Relaxed point defects in Sb16Se21S3 (P-1)

Each is one defect in a periodic cell, named by the atoms that it adds and removes. Nearby atoms may have rearranged, and its site needn't be the most stable one. Unless it was free, the lattice is the bulk crystal's, which may come from another functional.

Sn in place of one Se atom (S6Sb32Se41Sn, charge -2), loosely relaxed in r2SCAN+rVV10:
80
Lattice="14.0461 -0.0598 -0.0015 -5.0119 13.1232 -0.0068 4.5357 6.5214 11.9805" pbc="T T T"
Sb -1.46 4.611 0.238
Sb 10.31 1.278 0.334
Sb 3.1 11.133 0.281
Sb 0.875 7.83 0.395
S 2.788 1.697 0.533
Se 5.232 4.828 0.59
Se 9.713 11.391 0.648
Se 7.444 8.106 0.654
Se 10.372 3.658 1.501
Se -1.435 6.96 1.523
Se 0.897 10.293 1.507
Se 3.091 13.523 1.534
Sb 14.279 1.001 1.7
Sb 2.441 4.24 1.741
Sb 7.044 10.836 1.716
Sb 4.735 7.614 1.798
Se 13.874 3.674 2.422
Se 4.381 10.261 2.461
Se 6.655 13.502 2.461
Se 2.1 6.961 2.566
Se -1.456 11.92 3.417
Se 5.762 2.02 3.471
Se 8.037 5.325 3.476
S 10.32 8.545 3.549
Sb 12.847 9.16 4.18
Sb 8.363 2.702 4.253
Sb 10.727 6.003 4.334
Sb 1.139 12.453 4.257
Se -2.819 15.402 4.282
Se 6.609 8.549 4.352
Se 9.062 11.866 4.394
Se 4.429 5.333 4.45
Se 11.114 3.233 5.345
Se 3.904 13.013 5.313
Se 1.535 9.777 5.419
S 13.149 6.588 5.524
Sb -0.617 16.069 5.549
Sb 6.67 6.227 5.572
Sb 9.068 9.439 5.589
Sb 11.259 12.719 5.588
Sb 6.937 13.326 6.309
Sb 14.126 3.542 6.412
Sb 4.53 10.159 6.393
Sb 2.233 6.887 6.471
S 0.408 13.03 6.541
Se 9.685 6.559 6.648
Se 2.502 16.343 6.617
Sn 11.852 9.978 6.751
Se 6.96 10.953 7.473
Se 9.208 14.175 7.457
Se 16.378 4.385 7.612
Se 4.511 7.703 7.564
Sb 0.513 10.53 7.712
Sb 3 13.535 7.69
Sb 12.278 7.264 7.762
Sb 5.309 16.844 7.764
S 3.427 11.075 8.404
Se 14.953 7.749 8.538
Se 5.626 14.214 8.471
Se 7.847 17.404 8.56
Se 6.936 6.058 9.501
Se 9.191 9.301 9.482
Se 11.491 12.615 9.459
Se -0.297 15.893 9.495
Sb 6.521 8.744 10.242
Sb 8.862 11.978 10.206
Sb -0.68 18.544 10.238
Sb 11.113 15.322 10.275
Se 10.478 6.026 10.419
Se 15.016 12.579 10.399
Se 3.246 15.9 10.447
Se 12.708 9.273 10.53
Se 3.87 8.157 11.304
Se 6.137 11.468 11.308
Se 8.392 14.708 11.361
S 10.798 17.866 11.416
Sb 12.721 11.744 11.634
Sb 3.263 18.279 11.633
Sb 10.438 8.439 11.662
Sb 15.069 14.945 11.654

Sn in place of one Se atom (S6Sb32Se41Sn), loosely relaxed in r2SCAN+rVV10:
80
Lattice="14.0461 -0.0598 -0.0015 -5.0119 13.1232 -0.0068 4.5357 6.5214 11.9805" pbc="T T T"
Sb 10.224 1.235 0.32
Sb -1.534 4.575 0.346
Sb 3.069 11.066 0.35
Sb 0.791 7.798 0.354
S 2.725 1.638 0.56
Se 5.16 4.758 0.698
Se 7.397 8.014 0.651
Se 9.68 11.338 0.662
Se 10.282 3.598 1.533
Se 0.814 10.243 1.505
Se 2.995 13.511 1.534
Se -1.511 6.965 1.564
Sb 14.187 0.969 1.744
Sb 2.448 4.163 1.71
Sb 6.952 10.751 1.719
Sb 4.618 7.503 1.768
Se 6.548 13.415 2.439
Se 13.834 3.614 2.5
Se 2.04 6.889 2.524
Se 4.328 10.215 2.52
Se -1.501 11.904 3.405
Se 5.794 2.187 3.461
Se 8.069 5.413 3.537
S 10.283 8.487 3.665
Sb 1.182 12.611 4.196
Sb 8.384 2.75 4.272
Sb 10.739 5.894 4.334
Sb 12.938 9.179 4.255
Se 9.165 11.726 4.389
Se 4.484 5.456 4.483
Se 6.724 8.695 4.532
Se -2.705 15.267 4.454
Se 1.449 9.89 5.266
Se 3.748 13.115 5.343
Se 11.123 3.229 5.356
S 13.268 6.62 5.441
Sb 9.128 9.35 5.64
Sb 7.64 13.502 5.605
Sb -0.487 16.135 5.625
Sb 6.713 6.291 5.674
Sb 11.616 12.735 5.654
Sb 14.298 3.635 6.313
Sb 2.48 6.936 6.345
Sb 4.615 10.248 6.337
S 0.147 13.195 6.385
Se 11.97 9.863 6.589
Se 9.819 6.436 6.734
Se 2.555 16.419 6.68
Se 9.223 14.431 7.504
Se 16.469 4.53 7.573
Se 4.631 7.84 7.585
Sb 12.531 7.104 7.741
Sb 0.719 10.462 7.696
Sn 6.761 11.773 7.736
Sb 5.27 16.939 7.715
Sb 2.944 13.629 7.761
S 3.189 11.034 8.328
Se 15.137 7.812 8.476
Se 7.907 17.606 8.467
Se 5.44 13.981 8.606
Se 9.094 9.281 9.428
Se 11.425 12.55 9.44
Se 6.863 6.024 9.507
Se -0.36 15.846 9.486
Sb 8.777 11.893 10.234
Sb 6.453 8.668 10.264
Sb 11.08 15.225 10.277
Sb -0.767 18.482 10.288
Se 10.441 5.978 10.394
Se 12.653 9.233 10.444
Se 14.963 12.52 10.457
Se 3.17 15.87 10.476
Se 6.091 11.414 11.341
Se 3.788 8.118 11.353
Se 8.307 14.683 11.369
S 10.726 17.805 11.418
Sb 10.415 8.393 11.594
Sb 12.652 11.683 11.615
Sb 3.201 18.265 11.617
Sb 14.977 14.917 11.674

Sn in place of one Se atom (S6Sb32Se41Sn, charge +2), relaxed in r2SCAN+rVV10:
80
Lattice="14.0461 -0.0598 -0.0015 -5.0119 13.1232 -0.0068 4.5357 6.5214 11.9805" pbc="T T T"
Sb 10.147 1.298 0.307
Sb -1.487 4.566 0.358
Sb 0.784 7.827 0.381
Sb 3.048 11.098 0.378
S 2.733 1.674 0.5
Se 5.106 4.806 0.581
Se 7.411 7.991 0.655
Se 9.713 11.327 0.659
Se 0.826 10.275 1.546
Se 10.286 3.601 1.564
Se -1.503 6.975 1.572
Se 2.995 13.523 1.566
Sb 14.246 0.964 1.662
Sb 2.376 4.241 1.682
Sb 6.998 10.708 1.735
Sb 4.623 7.524 1.761
Se 6.603 13.372 2.41
Se 13.826 3.608 2.511
Se 2.037 6.923 2.546
Se 4.363 10.203 2.533
Se 5.766 2.079 3.505
Se 8.012 5.335 3.532
Se -1.374 11.925 3.499
S 10.345 8.574 3.692
Sb 1.134 12.539 4.23
Sb 8.358 2.742 4.266
Sb 10.686 5.905 4.345
Sb 12.85 9.05 4.317
Se 4.462 5.357 4.442
Se 9.314 11.782 4.41
Se -2.728 15.27 4.415
Se 6.839 8.654 4.601
Sb 7.865 13.912 5.124
Se 11.093 3.29 5.4
Se 1.6 9.749 5.379
S 13.194 6.581 5.457
Se 3.98 13.081 5.47
Sb -0.531 16.123 5.649
Sb 6.673 6.251 5.684
Sb 11.457 12.816 5.655
Sb 9.198 9.216 5.806
Sb 4.267 10.101 6.339
Sb 14.317 3.603 6.382
Sb 2.34 6.798 6.359
S 0.448 13.051 6.56
Se 9.7 6.551 6.682
Se 12.072 9.853 6.668
Se 2.542 16.356 6.709
Sn 6.246 12.392 6.918
Se 9.22 14.352 7.441
Se 4.519 7.706 7.52
Se 16.496 4.416 7.628
Sb 2.825 13.73 7.746
Sb 12.506 7.094 7.796
Sb 0.748 10.445 7.771
Sb 5.332 16.799 7.845
S 3.24 11.007 8.422
Se 15.087 7.686 8.507
Se 7.918 17.554 8.52
Se 5.559 14.218 8.701
Se 9.123 9.291 9.407
Se 11.427 12.522 9.443
Se 6.878 6.05 9.482
Se -0.352 15.834 9.498
Sb 6.432 8.692 10.227
Sb 8.836 11.943 10.179
Sb 11.075 15.252 10.296
Sb -0.741 18.475 10.281
Se 10.46 5.968 10.408
Se 14.97 12.517 10.444
Se 12.695 9.2 10.47
Se 3.169 15.894 10.494
Se 3.798 8.132 11.298
Se 6.017 11.466 11.324
Se 8.325 14.68 11.366
S 10.782 17.76 11.431
Sb 10.405 8.377 11.573
Sb 12.683 11.69 11.619
Sb 3.186 18.299 11.621
Sb 14.982 14.923 11.679

Sn in place of one Se atom (S6Sb32Se41Sn, charge -1, atomic moments summing to 0.5 μB), relaxed in r2SCAN+rVV10:
80
Lattice="14.0461 -0.0598 -0.0015 -5.0119 13.1232 -0.0068 4.5357 6.5214 11.9805" pbc="T T T"
Sb 10.332 1.232 0.343
Sb -1.456 4.579 0.339
Sb 3.083 11.096 0.333
Sb 0.827 7.814 0.375
S 2.818 1.641 0.581
Se 5.217 4.768 0.668
Se 7.441 8.06 0.658
Se 9.712 11.35 0.659
Se 10.347 3.621 1.525
Se 0.852 10.248 1.527
Se -1.459 6.977 1.564
Se 3.104 13.487 1.566
Sb 14.257 0.961 1.74
Sb 2.49 4.186 1.71
Sb 7.009 10.783 1.731
Sb 4.687 7.542 1.777
Se 13.887 3.631 2.489
Se 2.088 6.91 2.525
Se 4.373 10.212 2.498
Se 6.64 13.464 2.478
Se 5.754 2.074 3.471
Se 7.985 5.395 3.459
S 10.278 8.646 3.545
Se -1.501 11.969 3.451
Sb 8.39 2.738 4.22
Sb 12.803 9.214 4.243
Sb 1.158 12.51 4.224
Sb 10.646 6.067 4.278
Se 9.048 11.956 4.43
Se -2.813 15.296 4.415
Se 4.417 5.361 4.486
Se 6.727 8.651 4.462
Se 11.036 3.397 5.308
Se 1.428 9.8 5.283
Se 3.847 13.106 5.264
S 13.125 6.654 5.416
Sb 6.734 6.241 5.623
Sb 9.052 9.463 5.643
Sb 11.271 12.799 5.587
Sb -0.534 16.08 5.597
Sb 7.007 13.425 6.248
Sb 4.592 10.098 6.34
Sb 14.195 3.571 6.35
Sb 2.351 6.834 6.377
S 0.371 13.077 6.495
Se 9.627 6.678 6.615
Se 11.933 9.923 6.615
Se 2.48 16.415 6.593
Se 9.166 14.346 7.528
Se 16.388 4.41 7.601
Se 4.52 7.723 7.574
Sb 2.955 13.647 7.633
Sb 12.436 7.173 7.723
Sb 0.707 10.541 7.653
Sn 7.012 10.939 7.697
Sb 5.213 16.954 7.718
S 3.235 11.066 8.296
Se 5.58 14.287 8.404
Se 15.025 7.749 8.464
Se 7.82 17.621 8.466
Se 11.475 12.567 9.445
Se 6.92 6.014 9.49
Se 9.218 9.237 9.55
Se -0.32 15.865 9.487
Sb 8.843 11.888 10.224
Sb 6.565 8.691 10.264
Sb 11.104 15.242 10.281
Sb -0.713 18.515 10.278
Se 15.023 12.528 10.432
Se 10.489 5.993 10.47
Se 12.693 9.233 10.5
Se 3.226 15.869 10.456
Se 3.86 8.145 11.341
Se 6.146 11.407 11.313
Se 8.377 14.66 11.367
S 10.771 17.839 11.436
Sb 12.729 11.681 11.608
Sb 15.031 14.922 11.648
Sb 3.239 18.262 11.624
Sb 10.467 8.4 11.743

Sn in place of one Se atom (S6Sb32Se41Sn, charge +1, atomic moments summing to 0.6 μB), loosely relaxed in r2SCAN+rVV10:
80
Lattice="14.0461 -0.0598 -0.0015 -5.0119 13.1232 -0.0068 4.5357 6.5214 11.9805" pbc="T T T"
Sb 10.225 1.236 0.325
Sb -1.539 4.575 0.348
Sb 0.77 7.807 0.356
Sb 3.049 11.081 0.352
S 2.713 1.645 0.558
Se 5.121 4.776 0.636
Se 7.387 8.016 0.655
Se 9.674 11.332 0.664
Se 10.272 3.597 1.536
Se 0.805 10.253 1.508
Se 2.989 13.509 1.529
Se -1.525 6.969 1.56
Sb 14.194 0.959 1.731
Sb 2.398 4.184 1.721
Sb 6.952 10.741 1.728
Sb 4.602 7.515 1.767
Se 6.549 13.41 2.447
Se 13.818 3.611 2.503
Se 2.022 6.905 2.527
Se 4.318 10.205 2.519
Se -1.451 11.902 3.42
Se 5.807 2.175 3.456
Se 8.072 5.405 3.539
S 10.321 8.5 3.671
Sb 1.219 12.615 4.207
Sb 8.396 2.749 4.271
Sb 10.742 5.903 4.325
Sb 12.946 9.16 4.256
Se 9.217 11.735 4.4
Se -2.691 15.263 4.439
Se 4.492 5.446 4.459
Se 6.756 8.705 4.561
Se 1.522 9.872 5.304
Se 11.133 3.232 5.369
S 13.275 6.614 5.447
Se 3.79 13.11 5.375
Sb 7.702 13.58 5.537
Sb 11.636 12.754 5.648
Sb -0.479 16.141 5.617
Sb 6.714 6.291 5.67
Sb 9.152 9.347 5.658
Sb 14.306 3.653 6.322
Sb 2.44 6.908 6.331
Sb 4.531 10.237 6.397
S 0.2 13.181 6.405
Se 12.013 9.861 6.596
Se 9.81 6.457 6.72
Se 2.571 16.412 6.685
Se 9.244 14.442 7.499
Se 16.481 4.517 7.577
Se 4.598 7.815 7.56
Sn 6.699 11.917 7.638
Sb 0.705 10.459 7.71
Sb 5.286 16.969 7.722
Sb 12.541 7.111 7.751
Sb 2.925 13.675 7.766
S 3.182 11.049 8.377
Se 15.135 7.797 8.476
Se 7.92 17.61 8.474
Se 5.442 14.043 8.642
Se 9.088 9.28 9.423
Se 6.858 6.027 9.493
Se 11.397 12.539 9.452
Se -0.378 15.846 9.495
Sb 8.784 11.905 10.221
Sb 6.441 8.659 10.268
Sb 11.058 15.236 10.288
Sb -0.772 18.485 10.289
Se 10.44 5.966 10.389
Se 12.662 9.228 10.442
Se 14.945 12.519 10.449
Se 3.152 15.876 10.476
Se 6.063 11.423 11.348
Se 3.776 8.123 11.353
Se 8.301 14.66 11.358
S 10.727 17.795 11.426
Sb 10.421 8.376 11.577
Sb 12.66 11.675 11.621
Sb 3.186 18.27 11.616
Sb 14.961 14.917 11.675

Sn in place of one Se atom (S6Sb32Se41Sn, charge +4), relaxed in r2SCAN+rVV10:
80
Lattice="14.0461 -0.0598 -0.0015 -5.0119 13.1232 -0.0068 4.5357 6.5214 11.9805" pbc="T T T"
Sb 10.323 1.262 0.335
Sb -1.495 4.636 0.334
Sb 0.78 7.899 0.359
Sb 2.878 11.271 0.403
S 2.767 1.698 0.476
Se 5.178 4.881 0.562
Se 7.482 8.087 0.611
Se 9.674 11.369 0.581
Se 10.312 3.679 1.525
Sb 14.271 0.982 1.636
Sb 2.484 4.284 1.624
Se -1.488 7.024 1.572
Se 0.737 10.318 1.565
Se 3.023 13.616 1.56
Sb 4.648 7.647 1.721
Sb 6.898 10.859 1.691
Se 13.902 3.645 2.437
Se 2.082 6.968 2.493
Se 4.309 10.287 2.477
Se 6.628 13.517 2.472
Se 5.79 2.031 3.522
Se 7.972 5.342 3.494
Se -1.485 11.894 3.544
S 10.294 8.626 3.632
Sb 8.469 2.748 4.221
Sb 10.575 6.051 4.295
Sb 12.814 9.074 4.273
Sb 1.151 12.484 4.281
Se 6.719 8.642 4.391
Se 8.988 11.937 4.44
Se -2.75 15.187 4.376
Se 4.394 5.326 4.451
Se 11.05 3.328 5.399
Se 1.547 9.724 5.358
Se 3.883 13.055 5.352
S 13.127 6.596 5.455
Sb 6.636 6.288 5.635
Sb 8.93 9.485 5.628
Sb 11.212 12.683 5.611
Sb -0.463 16.094 5.606
Sb 14.464 3.344 5.836
Sb 2.221 6.936 6.328
Sb 4.558 10.161 6.301
Sb 6.745 13.457 6.317
Se 9.609 6.633 6.647
S 0.389 13.02 6.57
Se 12.038 9.813 6.702
Se 2.525 16.361 6.662
Se 16.218 4.357 7.519
Se 4.489 7.722 7.481
Se 6.799 11.044 7.496
Se 9.055 14.488 7.482
Sb 12.34 7.328 7.659
Sb 0.813 10.472 7.747
Sb 2.891 13.518 7.718
Sb 4.942 16.892 7.698
S 3.297 11 8.37
Se 14.993 7.693 8.492
Se 5.507 14.316 8.497
Se 6.907 6.086 9.428
Se 9.156 9.305 9.422
Se 11.568 12.489 9.387
Se -0.179 15.839 9.394
Sn 9.082 16.869 9.662
Sb 11.489 14.985 10.133
Sb 6.498 8.776 10.193
Sb 8.818 11.928 10.165
Sb -0.657 18.6 10.193
Se 10.483 6.021 10.415
Se 12.685 9.249 10.426
Se 3.238 15.949 10.441
Se 15.057 12.528 10.451
Se 6.136 11.49 11.247
Se 3.826 8.151 11.253
Se 8.259 14.692 11.314
S 10.694 18.081 11.402
Sb 10.426 8.443 11.605
Sb 3.184 18.353 11.599
Sb 12.822 11.615 11.662
Sb 15.101 14.932 11.678

Sn in place of one Se atom (S6Sb32Se41Sn, charge +3, atomic moments summing to 0.5 μB), relaxed in r2SCAN+rVV10:
80
Lattice="14.0461 -0.0598 -0.0015 -5.0119 13.1232 -0.0068 4.5357 6.5214 11.9805" pbc="T T T"
Sb -1.503 4.67 0.332
Sb 3.023 11.192 0.323
Sb 10.372 1.25 0.385
Sb 0.767 7.914 0.369
S 2.829 1.696 0.496
Se 5.166 4.89 0.611
Se 7.476 8.084 0.597
Se 9.735 11.398 0.616
Se 10.311 3.655 1.495
Se 3.071 13.606 1.508
Se -1.449 7.029 1.607
Se 0.847 10.313 1.559
Sb 14.336 1.029 1.701
Sb 2.456 4.32 1.708
Sb 7.033 10.824 1.717
Sb 4.681 7.614 1.758
Se 13.885 3.662 2.471
Se 2.111 6.968 2.506
Se 4.397 10.299 2.466
Se 6.689 13.487 2.454
Se 5.726 2.012 3.474
Se 8.033 5.349 3.48
Se -1.542 11.842 3.515
S 10.322 8.601 3.628
Sb 8.373 2.673 4.214
Sb 12.843 9.128 4.212
Sb 1.096 12.474 4.226
Sb 10.648 5.991 4.31
Se 8.924 11.915 4.383
Se -2.826 15.151 4.432
Se 4.493 5.277 4.49
Se 6.795 8.63 4.462
Se 1.595 9.677 5.233
Se 11.043 3.262 5.345
Se 3.805 13.048 5.307
S 13.291 6.486 5.395
Sb 9.003 9.505 5.578
Sb 11.118 12.741 5.583
Sb -0.527 15.994 5.647
Sb 6.783 6.191 5.665
Sb 14.167 3.496 6.286
Sb 2.432 6.755 6.29
Sb 4.596 10.116 6.287
Sb 6.784 13.413 6.359
S 0.349 12.964 6.527
Se 2.467 16.356 6.613
Se 9.748 6.609 6.664
Se 16.392 4.306 7.532
Se 4.612 7.711 7.493
Se 6.779 11.006 7.547
Se 9.076 14.262 7.518
Sb 0.902 10.303 7.618
Sb 2.802 13.643 7.628
Sb 12.643 6.932 7.686
Sb 5.14 16.911 7.727
Sn 11.514 10.146 8.176
S 3.213 10.972 8.322
Se 15.199 7.602 8.488
Se 5.486 14.285 8.497
Se 7.845 17.541 8.482
Se 9.202 9.333 9.427
Se 11.492 12.604 9.404
Se 6.957 6.083 9.478
Se -0.29 15.91 9.473
Sb -0.601 18.539 10.19
Sb 6.373 8.726 10.286
Sb 8.732 12.1 10.285
Sb 11.104 15.527 10.311
Se 15.034 12.588 10.449
Se 10.486 6.031 10.451
Se 12.726 9.275 10.465
Se 3.244 15.93 10.475
Se 3.881 8.175 11.294
Se 6.127 11.484 11.302
Se 8.392 14.741 11.333
S 10.804 17.875 11.387
Sb 10.409 8.422 11.645
Sb 12.746 11.823 11.63
Sb 15.035 15.003 11.663
Sb 3.218 18.317 11.65
